Relaxed surfaces of Be2Ge3O8 (Pmn21)

Miller indices refer to the conventional cell with roughly a = 2.8 Å, b = 17.6 Å, c = 4.5 Å. A slab's termination, or an adsorbate's site, needn't be the most stable one. Unless it was free, the lattice is the bulk crystal's, which may come from another functional.

A (010) slab (4 Be, 6 Ge and 16 O atoms), relaxed in r2SCAN with the first 11 atoms held:
26
Lattice="2.8301 0 0 0 4.5317 0 0 0 29.8521" pbc="T T F"
O 1.415 3.769 11.558
O 0 1.45 11.799
Ge 1.415 2.252 12.744
O 0 3.045 13.659
O 1.415 0.799 14.019
Ge 0 4.507 14.922
O 1.415 3.684 15.819
O 0 1.418 16.207
Ge 1.415 2.241 17.104
O 0 3.064 18.007
O 1.415 0.78 18.367
O 0 0.114 6.961
Be 1.415 0.798 7.053
O 1.415 2.341 7.398
Be 0 3.181 7.491
Be 1.415 2.302 9.118
O 0 3.091 9.321
O 1.415 0.808 9.655
Ge 0 4.517 10.574
Ge 0 4.503 19.278
O 1.415 3.668 20.175
O 0 1.388 20.595
Ge 1.415 2.247 21.514
O 0 3.125 22.362
Be 0 0.128 22.659
O 1.415 0.818 22.741

A (010) slab (4 Be, 6 Ge and 16 O atoms), relaxed in r2SCAN:
26
Lattice="2.8301 0 0 0 4.5317 0 0 0 30.926" pbc="T T F"
O 0 1.665 6.851
Ge 1.415 2.126 7.858
O 0 3.155 8.703
O 1.415 0.789 9.126
Ge 0 4.481 10.026
O 1.415 3.699 10.978
O 0 1.483 11.206
Ge 1.415 2.177 12.196
O 1.415 0.717 13.281
O 0 2.974 13.255
Be 0 0.077 13.646
Be 0 2.814 15.105
O 0 4.426 15.319
O 1.415 2.16 15.607
Be 1.415 0.548 15.821
Be 1.415 2.343 17.28
O 0 2.983 17.645
O 1.415 0.708 17.671
Ge 0 4.443 18.73
O 1.415 3.749 19.72
O 0 1.433 19.948
Ge 1.415 2.215 20.9
O 0 3.055 21.8
O 1.415 0.889 22.223
Ge 0 4.392 23.068
O 1.415 3.93 24.075

A (001) slab (12 Be, 18 Ge and 48 O atoms), relaxed in r2SCAN with the first 26 atoms held:
78
Lattice="2.8301 0 0 0 17.4143 0 0 0 26.8756" pbc="T T F"
O 0 4.214 11.514
O 0 17.22 11.482
O 0 12.959 11.567
O 1.415 8.563 12.25
Ge 1.415 3.269 12.316
Ge 1.415 11.974 12.267
Ge 1.415 16.323 12.305
Be 1.415 6.889 12.433
Be 0 9.063 12.904
O 0 2.354 13.109
O 0 6.527 13.073
O 0 10.918 13.065
O 0 15.42 13.128
O 1.415 0.194 13.748
O 1.415 4.455 13.833
O 1.415 13.201 13.78
Ge 0 5.441 14.533
O 0 8.851 14.516
Ge 0 1.091 14.571
Ge 0 14.146 14.582
Be 0 10.525 14.699
Be 1.415 8.351 15.17
O 1.415 6.497 15.331
O 1.415 10.888 15.339
O 1.415 1.994 15.394
O 1.415 15.06 15.375
O 0 12.623 6.849
O 0 3.863 6.866
O 0 16.943 6.881
O 1.415 8.621 7.744
Ge 1.415 3.312 7.836
Ge 1.415 12.056 7.802
Ge 1.415 16.391 7.849
Be 1.415 7.129 8.049
Be 0 9.129 8.263
O 0 6.5 8.441
O 0 10.859 8.493
O 0 2.226 8.582
O 0 15.285 8.583
O 1.415 0.137 9.277
O 1.415 4.448 9.296
O 1.415 13.172 9.262
Ge 0 5.463 9.983
O 0 8.853 9.999
Ge 0 1.089 10.067
Be 0 10.497 10.149
Ge 0 14.149 10.076
Be 1.415 8.464 10.648
O 1.415 6.47 10.769
O 1.415 10.892 10.786
O 1.415 1.991 10.878
O 1.415 15.057 10.853
O 0 17.228 15.997
O 0 4.209 16.083
O 0 12.964 16.101
Ge 1.415 3.256 16.85
O 1.415 8.584 16.817
Ge 1.415 11.901 16.841
Ge 1.415 16.302 16.804
Be 1.415 6.99 16.932
O 0 6.497 17.505
O 0 2.342 17.645
Be 0 9.231 17.561
O 0 10.876 17.564
O 0 15.382 17.612
O 1.415 0.082 18.269
O 1.415 13.045 18.377
O 1.415 4.382 18.51
Ge 0 5.558 18.971
Ge 0 14.179 19.031
Ge 0 1.118 19.059
O 0 8.645 19.147
Be 1.415 8.114 19.733
O 1.415 6.391 19.871
O 1.415 1.67 20.032
O 1.415 14.791 19.985
Be 0 9.319 20.704
O 1.415 9.076 21.114

A (031) slab (12 Be, 18 Ge and 48 O atoms), relaxed in r2SCAN with the first 32 atoms held:
78
Lattice="2.8301 0 0 0 22.0926 0 0 0 26.1899" pbc="T T F"
Be 0 8.36 10.917
O 0 20.245 11.12
O 1.415 9.04 11.198
Be 1.415 4.1 11.368
O 0 17.235 11.405
Ge 1.415 10.794 11.68
O 0 6.928 11.802
O 0 4.208 12.096
O 1.415 12.692 12.118
Ge 0 13.93 12.168
O 1.415 15.139 12.231
O 0 1.425 12.29
Be 1.415 6.937 12.626
Ge 1.415 17.034 12.606
O 0 10.453 12.959
O 1.415 18.935 12.952
Ge 0 20.149 13.049
O 1.415 21.367 13.142
Ge 1.415 1.174 13.504
O 1.415 8.095 13.766
O 0 16.829 13.81
Ge 0 4.25 13.915
O 1.415 5.573 13.894
O 1.415 3.042 13.969
Be 0 8.892 13.974
O 0 13.929 14.094
Be 0 11.149 14.489
O 0 0.941 14.692
O 1.415 11.828 14.77
Be 1.415 6.888 14.94
O 0 20.024 14.977
Ge 1.415 13.583 15.253
O 0 8.325 6.942
O 1.415 6.06 7.408
Be 0 5.383 7.489
O 0 14.463 7.833
Ge 1.415 7.878 7.911
O 0 4.058 8.285
O 1.415 9.926 8.475
O 1.415 12.282 8.48
Ge 0 11.085 8.712
O 0 20.722 8.721
Ge 1.415 14.217 8.892
Be 1.415 4.181 8.966
O 1.415 16.228 9.237
O 0 7.543 9.363
O 1.415 18.547 9.426
Ge 0 17.343 9.582
Ge 1.415 20.466 9.781
O 1.415 0.4 10.127
O 1.415 5.279 10.196
O 0 14.049 10.248
O 1.415 2.749 10.312
Be 0 6.135 10.347
Ge 0 1.507 10.472
O 0 11.167 10.53
O 0 9.742 15.419
O 0 6.971 15.634
Ge 0 16.695 15.632
O 1.415 15.498 15.793
O 0 4.257 15.856
O 1.415 17.825 15.982
Ge 1.415 19.823 16.322
Be 1.415 9.858 16.353
Ge 0 0.895 16.529
O 0 13.335 16.464
O 1.415 21.785 16.677
O 1.415 2.032 16.854
Ge 1.415 4.09 17.229
O 1.415 11.155 17.327
Ge 0 7.24 17.371
Be 0 11.991 17.392
O 0 19.614 17.389
O 1.415 8.468 17.476
O 1.415 6.066 17.776
O 0 3.821 18.273
Be 1.415 11.67 18.925
O 0 12.11 19.101
